Relaxed structures: Mg0.3125Zn0.6875O/Mg0.25Cd0.125Zn0.625O on GaN(0001)

Each layer is strained to the substrate's lattice, and an alloy is one quasirandom cell.

A superlattice of the two layers (Cd3Mg16O48Zn29), relaxed in r2SCAN:
96
Lattice="6.364 0 0 -3.182 5.5114 0 0 0 32.0541" pbc="T T T"
O 1.571 0.907 0.61
O 4.79 0.904 0.606
O 3.179 3.7 0.569
O -0.004 3.671 0.832
Mg 0 1.818 1.324
Zn 3.18 1.848 1.256
Mg -1.614 4.596 1.319
Mg 1.607 4.592 1.319
O 3.184 1.834 3.24
O -0.027 1.812 3.275
O -1.61 4.6 3.268
O 1.596 4.618 3.268
Zn 0.001 3.672 3.928
Zn 1.587 0.928 3.956
Mg 4.752 0.92 3.959
Zn 3.167 3.671 3.957
O 1.58 0.93 5.919
O 4.783 0.932 5.904
O 0.001 3.662 5.902
O 3.178 3.674 5.917
Mg -0.004 1.841 6.587
Zn 3.186 1.828 6.596
Zn -1.582 4.597 6.58
Zn 1.579 4.606 6.586
O -0.001 1.837 8.538
O -1.588 4.592 8.548
O 3.184 1.833 8.557
O 1.588 4.595 8.552
Zn 1.588 0.921 9.238
Zn 4.777 0.921 9.25
Zn 0 3.669 9.245
Zn 3.182 3.672 9.231
O 1.579 0.907 11.199
O 4.792 0.905 11.211
O 0.001 3.67 11.205
O 3.185 3.687 11.193
Zn 3.182 1.836 11.847
Mg -1.583 4.584 11.844
Mg 1.587 4.578 11.846
Mg 0.007 1.845 11.851
O -0.017 1.829 13.806
O 3.193 1.829 13.814
O -1.59 4.586 13.797
O 1.589 4.603 13.8
Zn 1.587 0.919 14.486
Mg 4.77 0.91 14.489
Zn 0.006 3.671 14.504
Zn 3.175 3.674 14.496
O 1.604 0.935 16.444
O 4.767 0.942 16.437
O 3.185 3.646 16.46
O 0.008 3.659 16.475
Mg 0.006 1.811 17.104
Mg 3.183 1.818 17.143
Zn -1.592 4.608 17.112
Zn 1.604 4.617 17.118
O 0.027 1.725 19.039
O 3.174 1.856 19.116
O -1.676 4.656 19.066
O 1.71 4.65 19.077
Zn 4.775 0.942 19.788
Mg 3.205 3.679 19.797
Zn 1.605 0.923 19.851
Cd 0.013 3.671 19.943
O 4.796 1.061 21.754
O 3.317 3.656 21.752
O 1.606 0.904 21.862
O -0.064 3.64 22.085
Zn 3.192 1.87 22.522
Zn 0.027 1.802 22.619
Mg -1.602 4.609 22.619
Cd 1.689 4.656 22.737
O 3.171 1.833 24.525
O -0.02 1.807 24.606
O -1.631 4.588 24.588
O 1.571 4.58 24.883
Zn 1.595 0.913 25.296
Zn -0.073 3.642 25.341
Zn 4.735 0.958 25.357
Zn 3.203 3.627 25.364
O 1.599 0.928 27.261
O 4.747 0.942 27.31
O -0.025 3.634 27.32
O 3.187 3.614 27.318
Mg -0.003 1.792 27.947
Zn 1.588 4.592 27.913
Mg 3.166 1.801 28.017
Zn -1.607 4.603 27.954
O 0.001 1.705 29.884
O 1.701 4.646 29.882
O -1.706 4.651 29.905
O 3.177 1.847 29.986
Mg 3.176 3.678 30.648
Zn 1.593 0.918 30.687
Zn 4.766 0.912 30.674
Cd 0.002 3.672 30.733

A superlattice of the two layers (Cd4Mg13O48Zn31), relaxed in r2SCAN:
96
Lattice="6.364 0 0 -3.182 5.5114 0 0 0 32.0541" pbc="T T T"
O -0.039 1.804 0.643
O 3.182 1.832 0.567
O -1.637 4.597 0.606
O 1.572 4.604 0.885
Zn 1.589 0.925 1.309
Zn -0.065 3.654 1.328
Mg 4.734 0.951 1.369
Zn 3.188 3.637 1.374
O 1.578 0.931 3.275
O 4.776 0.952 3.307
O -0.023 3.653 3.298
O 3.183 3.663 3.327
Zn 1.567 4.608 3.94
Mg 0 1.836 3.977
Zn 3.173 1.821 4.004
Zn -1.588 4.606 3.972
O 0.001 1.836 5.921
O -1.591 4.6 5.932
O 1.585 4.596 5.913
O 3.177 1.831 5.954
Zn 1.582 0.921 6.634
Zn 4.778 0.917 6.621
Zn 0 3.672 6.611
Zn 3.176 3.678 6.599
O 1.575 0.908 8.584
O 4.792 0.905 8.576
O 0 3.672 8.567
O 3.181 3.69 8.557
Mg 0.001 1.848 9.214
Zn 3.183 1.84 9.206
Mg -1.585 4.582 9.204
Mg 1.585 4.579 9.207
O -1.591 4.585 11.15
O -0.025 1.832 11.161
O 3.191 1.836 11.164
O 1.586 4.608 11.154
Zn 1.587 0.922 11.816
Mg 4.761 0.916 11.837
Zn 3.171 3.676 11.843
Zn 0.006 3.674 11.852
O 1.598 0.935 13.769
O 4.784 0.938 13.776
O 0.012 3.664 13.814
O 3.187 3.667 13.798
Mg 0.012 1.824 14.441
Zn -1.581 4.613 14.444
Zn 3.188 1.823 14.486
Zn 1.598 4.617 14.463
O 0.032 1.728 16.366
O -1.671 4.658 16.388
O 1.712 4.651 16.41
O 3.177 1.852 16.461
Zn 4.785 0.942 17.108
Mg 3.21 3.682 17.108
Zn 1.602 0.92 17.171
Cd 0.014 3.672 17.267
O 4.8 1.067 19.066
O 3.324 3.658 19.054
O 1.609 0.905 19.173
O -0.057 3.644 19.404
Zn 3.194 1.875 19.821
Zn 0.03 1.804 19.926
Mg -1.6 4.611 19.921
Cd 1.7 4.661 20.039
O 3.171 1.839 21.816
O -0.025 1.807 21.902
O -1.635 4.588 21.879
O 1.574 4.583 22.179
Zn 1.595 0.914 22.571
Zn 4.731 0.96 22.649
Zn -0.072 3.646 22.617
Zn 3.204 3.63 22.662
O 1.598 0.928 24.527
O 4.745 0.944 24.598
O -0.028 3.639 24.592
O 3.189 3.621 24.61
Mg 0.002 1.797 25.211
Zn -1.602 4.612 25.238
Zn 1.582 4.591 25.194
Mg 3.157 1.802 25.284
O 0.03 1.708 27.14
O 3.164 1.847 27.24
O 1.698 4.639 27.162
O -1.682 4.662 27.182
Zn 4.773 0.928 27.879
Mg 3.196 3.677 27.888
Zn 1.598 0.921 27.979
Cd 0.006 3.656 28.031
O 4.796 1.066 29.843
O 3.319 3.652 29.836
O 1.606 0.909 29.972
O -0.072 3.634 30.172
Zn 3.194 1.874 30.622
Zn 0.023 1.802 30.725
Mg -1.606 4.609 30.701
Cd 1.685 4.65 30.797
